Relaxed surfaces of Mg2FeBO5 (Pbam)

Miller indices refer to the conventional cell with roughly a = 9.4 Å, b = 12.4 Å, c = 3.0 Å. A slab's termination, or an adsorbate's site, needn't be the most stable one. Unless it was free, the lattice is the bulk crystal's, which may come from another functional.

A (201) slab (20 B, 20 Fe, 40 Mg and 100 O atoms), relaxed in r2SCAN+U:
180
Lattice="11.0454 0 0 0 12.3174 0 0 0 26.9309" pbc="T T F"
Mg 10.075 5.898 7.476
O 5.766 1.88 7.775
O 0.131 4.395 7.752
O 2.771 1.035 7.93
O 8.399 5.149 7.893
O 2.995 7.923 7.884
O 0.345 9.395 7.941
O 8.438 10.583 7.893
O 5.919 6.664 7.989
O 5.877 9.064 7.993
O 0.324 11.769 8.006
B 6.51 7.882 8.292
B 0.969 10.59 8.276
Mg 4.03 2.493 8.382
Mg 3.953 6.29 8.418
Mg 9.422 12.186 8.435
Fe 1.069 1.297 8.453
B 6.864 1.758 8.5
Mg 9.441 3.47 8.546
B 1.311 4.448 8.482
Fe 6.577 4.771 8.462
Mg 9.442 9.035 8.481
Mg 3.963 9.53 8.465
Fe 1.29 7.765 8.558
Fe 6.708 10.856 8.554
O 4.7 4.401 8.826
O 1.906 5.676 8.794
O 7.467 0.544 8.884
O 10.217 1.72 8.856
O 1.883 3.286 8.923
O 10.32 7.177 8.858
O 7.516 2.937 8.962
O 7.715 7.926 8.996
O 2.165 10.527 8.982
O 4.82 11.269 9.092
Mg 3.16 12.278 9.56
Mg 8.539 6.201 9.72
O 4.05 1.735 10.32
O 9.564 4.452 10.331
O 1.3 0.942 10.401
O 6.834 5.215 10.371
O 4.233 6.667 10.442
O 1.4 7.943 10.463
O 4.206 9.035 10.509
O 9.771 9.408 10.481
O 6.962 10.554 10.468
O 9.75 11.783 10.471
Mg 7.76 0.022 10.913
Fe 10.44 1.421 10.853
Mg 2.266 2.685 10.893
Fe 4.876 4.703 10.854
Mg 2.246 6.155 10.909
B 4.831 7.854 10.853
Mg 7.76 8.843 10.937
Mg 2.254 9.664 10.941
B 10.369 10.609 10.86
Mg 7.773 3.466 10.958
Fe 5.091 10.88 11.011
B 5.202 1.717 11.057
B 10.725 4.454 11.065
Fe 10.606 7.606 11.055
O 5.789 2.925 11.43
O 0.255 3.253 11.437
O 0.283 5.647 11.432
O 5.809 0.543 11.466
O 8.61 1.771 11.473
O 3.064 4.394 11.452
O 8.692 7.103 11.526
O 3.162 11.384 11.548
O 5.999 7.887 11.571
O 0.478 10.578 11.59
Mg 1.457 0.013 12.207
Mg 6.93 6.151 12.226
O 2.406 1.76 12.838
O 7.92 4.408 12.835
O 5.21 5.217 12.849
O 10.744 0.944 12.873
O 2.591 6.701 12.944
O 10.82 7.932 12.945
O 2.581 9.084 12.981
O 8.117 9.4 12.971
O 5.304 10.553 12.959
O 8.115 11.787 12.971
B 3.186 7.889 13.349
Fe 8.828 1.426 13.38
Fe 3.277 4.734 13.403
B 8.713 10.597 13.352
Mg 6.127 0.002 13.458
Mg 0.627 2.689 13.456
Mg 6.127 3.48 13.458
Mg 0.618 6.161 13.473
Mg 6.117 8.847 13.474
Mg 0.617 9.638 13.472
Fe 3.468 10.893 13.528
B 3.558 1.73 13.582
B 9.076 4.438 13.579
Fe 8.961 7.584 13.551
O 4.153 0.543 13.987
O 6.97 1.773 13.986
O 4.164 2.925 13.951
O 9.673 3.241 13.96
O 1.44 4.395 13.972
O 9.675 5.629 13.961
O 7.046 7.103 14.058
O 4.339 7.919 14.093
O 9.87 10.567 14.096
O 1.534 11.376 14.082
Mg 5.288 6.172 14.724
Mg 10.859 12.31 14.705
O 6.267 4.419 15.341
O 9.098 0.945 15.404
O 0.745 1.728 15.36
O 3.583 5.226 15.383
O 0.935 6.702 15.465
O 9.18 7.93 15.458
O 0.956 9.084 15.501
O 6.489 9.411 15.494
O 3.68 10.553 15.478
O 6.461 11.806 15.498
Fe 7.184 1.447 15.877
Fe 1.654 4.721 15.92
B 1.543 7.875 15.874
B 7.065 10.613 15.866
Mg 10.03 2.685 15.993
Mg 4.49 3.505 15.99
Mg 10.03 6.181 16.018
Mg 4.478 8.844 16.037
Mg 10.017 9.625 15.973
Mg 4.499 12.314 16.022
B 1.914 1.696 16.078
B 7.422 4.45 16.071
Fe 7.35 7.58 16.078
Fe 1.868 10.862 16.077
O 2.538 2.876 16.423
O 8.02 3.249 16.45
O 2.512 0.508 16.489
O 5.344 1.785 16.468
O 10.827 4.396 16.463
O 8.04 5.625 16.46
O 5.445 7.101 16.53
O 2.694 7.894 16.611
O 8.226 10.611 16.6
O 10.956 11.374 16.561
Mg 9.251 0.043 17.211
Mg 3.584 6.119 17.372
O 1.924 5.11 17.839
O 10.076 1.767 17.935
O 4.58 4.367 17.949
O 10.323 6.703 18.047
O 10.273 9.096 17.968
O 4.861 9.444 18.008
O 7.47 1.018 18.072
O 7.573 7.878 18.076
O 2.045 10.56 18.105
O 4.838 11.835 18.136
Fe 5.454 1.606 18.373
Fe 0.036 4.698 18.377
B 10.926 7.918 18.43
Mg 8.349 9.629 18.385
B 5.433 10.606 18.448
Mg 2.791 0.131 18.513
Mg 8.348 2.877 18.45
Mg 2.782 3.37 18.467
Mg 8.368 6.028 18.497
Fe 5.676 7.456 18.478
Mg 2.715 8.652 18.548
Fe 0.167 10.93 18.469
B 0.234 1.723 18.639
B 5.776 4.431 18.656
O 0.826 0.505 18.941
O 0.868 2.906 18.938
O 6.42 5.61 18.925
O 3.75 1.764 19.049
O 6.4 3.235 18.99
O 9.353 4.425 19.04
O 3.973 7.193 19.002
O 9.391 11.308 19.039
O 0.979 8.041 19.156
O 6.612 10.553 19.178
Mg 7.715 12.057 19.454

A (201) slab (20 B, 20 Fe, 40 Mg and 100 O atoms), relaxed in r2SCAN+U with the first 66 atoms held:
180
Lattice="11.0454 0 0 0 12.3174 0 0 0 26.2967" pbc="T T F"
Mg 6.134 0 10.943
Fe 8.809 1.43 10.888
Fe 3.287 4.729 10.888
Mg 0.611 6.159 10.943
Mg 6.119 8.844 10.934
Mg 0.596 9.632 10.934
Mg 0.625 2.685 10.953
Mg 6.148 3.473 10.953
Fe 8.981 7.589 10.999
Fe 3.458 10.888 10.999
B 3.558 1.723 11.064
B 9.08 4.435 11.064
O 4.156 0.534 11.452
O 6.965 1.764 11.483
O 4.156 2.916 11.452
O 9.679 3.242 11.452
O 1.442 4.394 11.483
O 9.679 5.624 11.452
O 7.042 7.102 11.533
O 1.519 11.374 11.533
O 4.338 7.912 11.57
O 9.861 10.564 11.57
Mg 10.838 0 12.204
Mg 5.315 6.159 12.204
O 0.769 1.754 12.839
O 6.292 4.405 12.839
O 9.111 0.943 12.876
O 3.588 5.215 12.876
O 9.188 7.923 12.926
O 3.665 10.553 12.926
O 0.951 6.693 12.957
O 0.951 9.075 12.957
O 6.474 9.401 12.957
O 6.474 11.783 12.957
B 1.55 7.882 13.345
B 7.072 10.594 13.345
Fe 7.172 1.43 13.41
Fe 1.649 4.729 13.41
Mg 4.496 0 13.465
Mg 10.034 2.685 13.475
Mg 4.511 3.473 13.475
Mg 10.019 6.159 13.465
Fe 7.344 7.589 13.521
Mg 4.482 8.844 13.456
Mg 10.005 9.632 13.456
Fe 1.821 10.888 13.521
B 1.92 1.723 13.586
B 7.443 4.435 13.586
O 2.519 0.534 13.974
O 5.328 1.764 14.005
O 2.519 2.916 13.974
O 8.042 3.242 13.974
O 10.85 4.394 14.005
O 8.042 5.624 13.974
O 5.405 7.102 14.055
O 2.701 7.912 14.092
O 8.223 10.564 14.092
O 10.927 11.374 14.055
Mg 9.2 0 14.727
Mg 3.678 6.159 14.727
O 7.473 0.943 15.398
O 10.178 1.754 15.361
O 4.655 4.405 15.361
O 1.951 5.215 15.398
O 7.551 7.923 15.448
O 2.028 10.553 15.448
Mg 2.957 0.303 7.507
Mg 8.48 5.856 7.507
O 4.064 1.807 7.746
O 9.587 4.352 7.746
O 1.365 7.916 7.833
O 6.888 10.561 7.833
O 1.29 1.042 7.872
O 6.813 5.116 7.872
O 4.247 6.734 7.917
O 4.259 9.115 7.914
O 9.782 9.362 7.914
O 9.77 11.742 7.917
B 4.867 7.902 8.231
B 10.39 10.574 8.231
Fe 10.464 1.354 8.375
Fe 4.942 4.805 8.375
Mg 2.335 6.304 8.43
Mg 7.858 12.173 8.43
B 5.233 1.714 8.476
Mg 2.265 2.72 8.538
Mg 7.788 3.438 8.538
B 10.756 4.445 8.476
Fe 10.717 7.733 8.535
Mg 7.846 8.994 8.463
Mg 2.323 9.482 8.463
Fe 5.194 10.743 8.535
O 5.794 0.474 8.787
O 8.569 1.697 8.849
O 3.047 4.462 8.849
O 0.271 5.685 8.787
O 5.845 2.863 8.913
O 0.322 3.296 8.913
O 8.694 7.161 8.864
O 3.172 11.315 8.864
O 6.063 7.953 8.958
O 0.541 10.523 8.958
Mg 6.847 6.176 9.711
Mg 1.325 12.3 9.711
O 2.41 1.733 10.312
O 7.933 4.426 10.312
O 10.715 0.946 10.411
O 5.192 5.213 10.411
O 2.573 6.711 10.443
O 10.824 7.928 10.432
O 2.599 9.084 10.445
O 8.122 9.392 10.445
O 5.301 10.548 10.432
O 8.095 11.765 10.443
B 3.19 7.882 10.838
B 8.713 10.594 10.838
O 10.341 6.697 15.463
O 10.364 9.078 15.482
O 4.841 9.398 15.482
O 4.818 11.779 15.463
B 10.947 7.871 15.866
B 5.424 10.606 15.866
Fe 5.538 1.461 15.951
Mg 8.393 2.666 16.027
Mg 2.87 3.493 16.027
Fe 0.015 4.698 15.951
Mg 8.399 6.176 16.04
Mg 2.831 8.841 16.013
Mg 8.353 9.635 16.013
Mg 2.877 12.3 16.04
B 0.293 1.698 16.087
B 5.816 4.46 16.087
Fe 5.73 7.604 16.076
Fe 0.208 10.872 16.076
O 0.916 2.874 16.447
O 6.438 3.285 16.447
O 0.878 0.5 16.476
O 3.675 1.769 16.481
O 9.198 4.39 16.481
O 6.4 5.659 16.476
O 3.805 7.107 16.535
O 9.327 11.369 16.535
O 1.06 7.886 16.6
O 6.583 10.59 16.6
Mg 7.476 0.057 17.333
Mg 1.954 6.102 17.333
O 5.819 1.059 17.862
O 8.459 1.751 17.947
O 2.937 4.408 17.947
O 0.296 5.099 17.862
O 8.668 9.121 18.022
O 3.146 9.355 18.022
O 8.672 6.732 18.059
O 5.897 7.926 18.078
O 0.375 10.55 18.078
O 3.15 11.744 18.059
Fe 3.932 1.498 18.401
Fe 9.455 4.661 18.401
B 9.321 7.919 18.448
B 3.798 10.557 18.448
Mg 1.213 0.117 18.51
Mg 6.715 2.822 18.49
Mg 1.193 3.336 18.49
Mg 6.736 6.042 18.51
Fe 4.048 7.519 18.452
Mg 1.105 8.672 18.519
Mg 6.628 9.805 18.519
Fe 9.571 10.957 18.452
B 9.658 1.692 18.637
B 4.135 4.467 18.637
O 10.275 0.469 18.919
O 10.31 2.863 18.942
O 4.787 3.295 18.942
O 4.752 5.69 18.919
O 2.196 1.736 19.027
O 7.719 4.422 19.027
O 2.406 7.161 18.98
O 7.929 11.315 18.98
O 10.451 7.996 19.128
O 4.928 10.48 19.128

A (001) slab (16 B, 16 Fe, 32 Mg and 80 O atoms), relaxed in r2SCAN+U:
144
Lattice="9.2646 0 0 0 12.3174 0 0 0 26.348" pbc="T T F"
O 0.85 1.753 7.159
O 8.414 10.563 7.159
Mg 0 -0.001 7.289
O 8.049 5.039 7.329
O 1.215 7.277 7.33
Mg 9.122 3.416 7.368
Mg 0.143 8.9 7.368
Mg -0.001 6.158 8.486
O 7.815 0.421 8.6
O 5.715 1.58 8.584
B 7.068 1.613 8.648
O 3.14 3.195 8.633
O 1.089 4.378 8.62
B 2.478 4.411 8.636
B 6.786 7.906 8.637
O 8.176 7.938 8.62
O 6.125 9.121 8.633
B 2.197 10.702 8.647
O 3.55 10.735 8.584
O 1.45 11.895 8.6
Fe 2.003 1.607 8.683
Fe 6.896 4.885 8.739
O 3.169 5.584 8.738
O 6.096 6.732 8.738
Fe 2.369 7.43 8.738
Fe 7.262 10.709 8.684
O 7.77 2.799 8.752
O 1.495 9.517 8.752
Mg 4.632 -0.001 8.939
Mg 4.615 2.703 9.987
Mg 4.65 9.614 9.987
O 5.609 4.388 10.115
Mg 4.633 6.158 10.052
O 3.655 7.928 10.115
Mg 0 -0.001 10.211
O 3.484 0.978 10.165
O 0.903 1.79 10.215
Mg 9.211 3.495 10.235
O 8.174 5.228 10.217
O 1.092 7.089 10.217
Mg 0.055 8.821 10.234
O 8.362 10.526 10.216
O 5.781 11.339 10.164
O 5.779 1.745 11.616
O 3.24 3.255 11.636
O 6.025 9.062 11.636
O 3.487 10.572 11.616
Mg 4.632 0 11.703
O 7.874 0.534 11.66
Fe 2.224 1.45 11.688
B 7.149 1.722 11.663
O 7.853 2.921 11.722
O 1.155 4.414 11.69
B 2.531 4.449 11.662
Fe 6.803 4.726 11.666
O 3.25 5.636 11.676
Mg 0 6.158 11.681
O 6.014 6.681 11.675
Fe 2.462 7.591 11.667
B 6.734 7.868 11.662
O 8.109 7.903 11.689
O 1.412 9.396 11.722
B 2.116 10.595 11.663
Fe 7.042 10.868 11.688
O 1.392 11.783 11.661
Mg 4.636 2.687 13.119
Mg 4.629 9.63 13.119
Mg 0 0 13.19
O 3.539 0.946 13.158
O 0.977 1.768 13.172
Mg 0.004 3.471 13.229
O 5.609 4.391 13.176
O 8.172 5.213 13.19
Mg 4.633 6.159 13.158
O 1.093 7.104 13.191
O 3.656 7.926 13.176
Mg 9.261 8.846 13.229
O 8.288 10.55 13.172
O 5.725 11.372 13.157
O 3.22 3.238 14.626
Mg 0 6.159 14.645
O 6.044 9.08 14.626
Mg 4.632 0 14.667
O 7.882 0.523 14.672
Fe 2.17 1.433 14.682
O 5.788 1.745 14.658
B 7.163 1.71 14.686
O 7.872 2.904 14.712
O 1.146 4.414 14.732
B 2.517 4.437 14.685
Fe 6.856 4.709 14.66
O 3.241 5.625 14.688
O 6.024 6.693 14.687
Fe 2.409 7.608 14.66
B 6.748 7.881 14.685
O 8.119 7.904 14.732
O 1.393 9.414 14.712
B 2.102 10.608 14.686
O 3.477 10.573 14.659
Fe 7.094 10.885 14.681
O 1.382 11.795 14.673
O 3.541 0.931 16.131
Mg 4.578 2.663 16.113
O 5.535 4.369 16.133
Mg 4.633 6.159 16.137
O 3.73 7.95 16.132
Mg 4.687 9.655 16.114
O 5.724 11.387 16.131
O 0.977 1.771 16.233
O 8.116 5.181 16.183
O 1.149 7.137 16.184
O 8.287 10.548 16.233
Mg 0 0 16.296
Mg 9.247 3.456 16.361
Mg 0.017 8.862 16.361
Mg 0 6.159 17.409
O 7.801 0.574 17.61
Fe 2.263 1.273 17.609
O 3.137 3.36 17.596
O 6.127 8.959 17.596
Fe 7.002 11.046 17.609
O 1.464 11.744 17.61
B 7.111 1.748 17.711
O 5.721 1.78 17.728
O 7.772 2.963 17.715
B 2.436 4.545 17.7
Fe 6.635 4.551 17.665
O 3.182 5.738 17.748
O 6.083 6.581 17.748
Fe 2.629 7.767 17.664
B 6.829 7.774 17.701
O 1.493 9.355 17.715
O 3.543 10.538 17.728
B 2.154 10.57 17.711
O 1.082 4.578 17.764
O 8.182 7.741 17.764
Mg 4.632 0.001 17.862
O 3.417 1.12 19.019
Mg 4.489 2.743 18.98
Mg 4.775 9.576 18.98
O 5.848 11.199 19.018
Mg 4.632 6.16 19.059
O 5.482 4.406 19.189
O 3.782 7.913 19.189

A (111) slab (16 B, 16 Fe, 32 Mg and 80 O atoms), relaxed in r2SCAN+U:
144
Lattice="9.7404 0 0 0.9283 12.6451 0 0 0 26.1487" pbc="T T F"
O 0.771 8.845 7.243
Fe 1.49 7.151 7.467
O 2.286 0.093 7.615
B 1.499 9.98 7.719
O 10.537 11.152 7.806
O 5.285 5.952 7.934
O 9.73 6.276 7.979
Mg 8.733 8.137 8.177
O 2.766 9.797 8.157
O 7.769 9.794 8.212
Mg 3.266 1.622 8.301
B 5.935 7.001 8.421
Fe 0.703 0.188 8.554
O 5.317 8.236 8.613
O 4.218 3.204 8.7
O 9.347 3.376 8.823
Mg 3.797 5.114 8.815
Mg 8.12 5.029 8.925
O 2.565 6.787 8.875
O 7.284 6.908 8.852
Mg 8.836 11.275 8.888
Mg 3.814 11.353 8.942
B 0.897 3.268 9.235
O 1.523 2.019 9.271
Fe 6.331 9.696 9.376
O 8.742 0.392 9.518
Mg 3.531 8.468 9.525
O 4.119 0.293 9.592
O 1.653 4.357 9.675
Mg 7.981 2.199 9.769
O 6.842 3.825 9.858
O 7.043 11.646 9.948
B 5.437 0.204 9.998
Fe 0.835 6.153 10.04
O 9.695 8.099 10.031
O 2.389 12.044 10.247
Fe 5.119 3.157 10.352
O 4.53 10.088 10.371
O 6.106 1.326 10.45
B 10.372 9.211 10.526
O 9.678 10.416 10.595
O 4.336 5.159 10.78
O 8.885 5.558 10.801
Mg 7.875 7.311 10.897
O 1.938 9.085 10.911
Mg 2.519 1.021 10.969
O 6.979 9.045 11.055
B 5.014 6.266 11.262
O 4.326 7.479 11.309
Fe 10.407 12.301 11.288
O 3.512 2.603 11.519
Mg 2.568 4.377 11.624
O 8.535 2.584 11.69
Mg 7.35 4.377 11.706
O 6.309 6.207 11.704
Mg 3.004 10.707 11.695
Mg 7.885 10.718 11.694
O 1.592 6.157 11.793
O 0.758 1.303 12.056
B 9.838 2.527 12.103
Fe 5.295 9.143 12.082
Mg 2.546 7.769 12.406
O 4.103 12.328 12.44
O 8.81 12.364 12.381
Mg 6.941 1.453 12.467
O 5.921 3.198 12.592
O 0.789 3.634 12.555
Fe 9.683 5.56 12.837
O 8.747 7.444 12.844
O 6.094 10.996 12.769
B 5.415 12.206 12.831
O 1.502 11.374 12.974
O 3.597 9.388 13.175
O 5.164 0.672 13.306
Fe 4.228 2.557 13.313
B 9.425 8.556 13.318
O 8.746 9.766 13.38
O 3.382 4.483 13.595
O 7.99 4.919 13.557
Mg 1.625 0.348 13.743
Mg 6.971 6.663 13.683
O 0.997 8.434 13.709
O 6.03 8.398 13.768
B 4.074 5.59 14.046
O 3.413 6.814 14.093
Fe 9.545 11.618 14.068
O 7.603 1.91 14.445
O 2.58 1.96 14.357
Mg 6.561 3.74 14.443
Mg 1.603 3.74 14.526
O 5.377 5.533 14.459
Mg 6.955 10.044 14.455
Mg 2.096 10.055 14.455
O 0.66 5.514 14.631
O 9.585 0.637 14.841
B 8.898 1.85 14.887
Fe 4.433 8.461 14.862
O 7.861 11.717 15.094
Mg 1.653 7.096 15.18
O 3.162 11.677 15.238
Mg 6.037 0.805 15.252
O 5.026 2.559 15.348
O 9.576 2.958 15.37
O 5.162 10.346 15.554
B 4.468 11.551 15.624
O 7.806 6.791 15.699
Fe 8.792 4.96 15.798
O 10.31 10.674 15.779
O 2.711 8.718 15.902
O 4.217 0.017 16.118
Fe 3.336 1.964 16.11
B 8.475 7.913 16.15
O 7.797 9.115 16.201
O 7.069 4.291 16.291
Mg 5.931 5.918 16.381
O 2.518 3.76 16.475
O 5.17 7.725 16.631
O 9.793 7.824 16.557
Mg 1.569 12.294 16.624
Fe 8.509 11.066 16.773
B 3.275 4.849 16.914
O 2.649 6.097 16.878
Mg 5.792 3.087 17.224
Mg 1.286 9.409 17.207
O 6.628 1.209 17.296
O 1.606 1.33 17.275
Mg 0.373 3.002 17.335
O 4.565 4.741 17.326
Mg 6.004 9.486 17.262
O 9.693 4.912 17.45
O 9.523 12.525 17.537
Fe 3.468 7.928 17.595
B 7.977 1.116 17.729
Mg 0.905 6.494 17.848
O 7.071 10.968 17.937
O 2.334 10.965 17.992
Mg 6.107 12.625 17.972
O 4.182 1.841 18.17
O 8.626 2.165 18.216
O 4.303 9.61 18.343
B 3.6 10.782 18.43
O 1.885 8.023 18.535
Fe 2.681 0.966 18.682
O 4.328 11.917 18.906

A (101) slab (16 B, 16 Fe, 32 Mg and 80 O atoms), relaxed in r2SCAN+U with the first 53 atoms held:
144
Lattice="9.7404 0 0 0 12.3174 0 0 0 25.7352" pbc="T T F"
O 4.328 6.693 10.781
O 4.328 9.075 10.781
Fe 5.119 4.729 11.038
B 5.006 7.882 11.001
B 5.427 1.723 11.138
Fe 5.314 10.888 11.101
O 6.106 0.534 11.358
O 6.106 2.916 11.358
O 6.312 7.912 11.425
O 1.519 0.943 11.45
O 1.607 7.923 11.479
Mg 2.566 2.685 11.79
Mg 2.549 6.159 11.785
Mg 7.42 6.159 11.785
Mg 2.533 9.632 11.779
O 3.492 4.394 12.09
O 8.528 4.405 12.144
O 3.58 11.374 12.119
O 8.734 9.401 12.211
O 8.734 11.783 12.211
B 9.412 10.594 12.431
Fe 9.525 1.43 12.468
Fe 9.72 7.589 12.531
B 0.092 4.435 12.568
O 0.771 3.242 12.788
O 0.771 5.624 12.788
O 5.925 5.215 12.88
O 0.977 10.564 12.855
O 6.013 10.553 12.909
Mg 2.085 0 13.215
Mg 6.955 0 13.215
Mg 6.972 3.473 13.22
Mg 6.939 8.844 13.209
O 7.898 1.764 13.521
O 7.986 7.102 13.549
O 3.193 1.754 13.574
O 3.399 6.693 13.641
O 3.399 9.075 13.641
Fe 4.191 4.729 13.898
B 4.078 7.882 13.861
B 4.498 1.723 13.998
Fe 4.386 10.888 13.961
O 5.177 0.534 14.218
O 5.177 2.916 14.218
O 0.591 0.943 14.31
O 0.678 7.923 14.339
O 5.383 7.912 14.285
Mg 1.638 2.685 14.65
Mg 1.621 6.159 14.645
Mg 6.491 6.159 14.645
Mg 1.605 9.632 14.639
O 2.564 4.394 14.951
O 2.651 11.374 14.979
O 7.936 10.562 7.178
O 7.615 5.059 7.319
Mg 8.709 0.005 7.591
O 9.552 1.752 7.673
Mg 8.651 3.457 7.669
Mg 8.777 8.839 7.653
O 4.995 1.79 7.756
O 5.28 9.126 7.846
Mg 3.929 0.244 7.853
O 5.261 6.722 7.95
O 0.004 7.218 7.951
B 5.921 7.911 8.083
B 6.282 1.702 8.23
Fe 6.079 4.907 8.269
Fe 6.397 10.679 8.285
O 6.908 0.455 8.362
O 6.95 2.838 8.586
O 2.604 7.947 8.628
O 7.216 7.975 8.554
O 2.446 0.988 8.683
Mg 8.409 6.177 8.877
Mg 3.533 6.296 8.921
Mg 3.539 2.693 9.003
Mg 3.578 9.501 8.964
O 4.378 4.439 9.122
O 4.523 11.296 9.132
O 9.48 4.39 9.261
O 9.695 11.827 9.282
Fe 0.692 1.499 9.389
O 9.664 9.469 9.379
Fe 0.993 7.605 9.504
B 0.632 10.632 9.534
B 1.063 4.449 9.646
O 1.736 3.246 9.838
O 1.75 5.619 9.851
O 1.954 10.596 9.908
O 6.832 5.21 10.071
O 6.976 10.544 10.092
Mg 2.916 0.01 10.422
Mg 7.913 0.014 10.379
Mg 7.898 3.463 10.398
Mg 7.916 8.798 10.398
O 8.846 1.762 10.63
O 4.132 1.743 10.706
O 8.883 7.08 10.751
O 7.547 4.412 15.034
O 7.814 9.419 15.08
O 7.788 11.807 15.098
Fe 8.618 1.429 15.269
Fe 8.815 7.614 15.325
B 8.475 10.617 15.316
B 8.861 4.449 15.407
O 9.562 3.268 15.584
O 9.546 5.634 15.626
O 4.98 5.218 15.727
O 0.039 10.6 15.74
O 5.078 10.573 15.799
Mg 1.175 0.033 16.174
Mg 5.903 8.866 16.199
Mg 5.991 12.313 16.202
Mg 5.978 3.478 16.261
O 6.967 1.747 16.44
O 7.122 7.199 16.428
O 2.196 1.81 16.502
O 2.53 9.003 16.524
O 2.435 6.609 16.598
Fe 3.139 4.598 16.738
B 3.155 7.794 16.785
Fe 3.418 11.007 16.769
B 3.532 1.753 16.887
O 4.216 0.567 16.999
O 9.471 1.063 17.108
O 4.19 2.959 17.061
O 4.458 7.742 17.193
O 9.69 7.912 17.158
Mg 5.651 6.194 17.287
Mg 0.616 2.846 17.476
Mg 0.601 6.016 17.504
Mg 0.72 9.763 17.516
O 1.902 11.297 17.709
O 1.663 4.413 17.839
Fe 7.902 1.348 18.017
O 6.546 4.598 17.955
O 6.757 9.392 17.977
Fe 8.076 7.893 18.08
O 7.273 11.778 18.129
B 7.856 4.571 18.344
B 7.635 10.442 18.308
O 8.506 3.304 18.428
O 8.546 5.795 18.53
O 8.843 9.915 18.7
